Relaxed crystal structures

Sc2Al2Si2C5 (R-3m), relaxed in r2SCAN:
{"group": "R-3m", "cell": {"a": 3.267, "c": 40.432}, "sites": [["Sc", "6c", 0, 0, 0.3644], ["Si", "6c", 0, 0, 0.0899], ["Al", "6c", 0, 0, 0.1898], ["C", "3a", 0, 0, 0], ["C", "6c", 0, 0, 0.2596], ["C", "6c", 0, 0, 0.1356]]}

TiAl4C4 (P-3m1), relaxed in r2SCAN:
{"group": "P-3m1", "cell": {"a": 3.283, "c": 10.729}, "sites": [["Ti", "1a", 0, 0, 0], ["C", "2d", "1/3", "2/3", 0.1172], ["Al", "2d", "2/3", "1/3", 0.2028], ["C", "2d", "2/3", "1/3", 0.3825], ["Al", "2d", "1/3", "2/3", 0.4138]]}
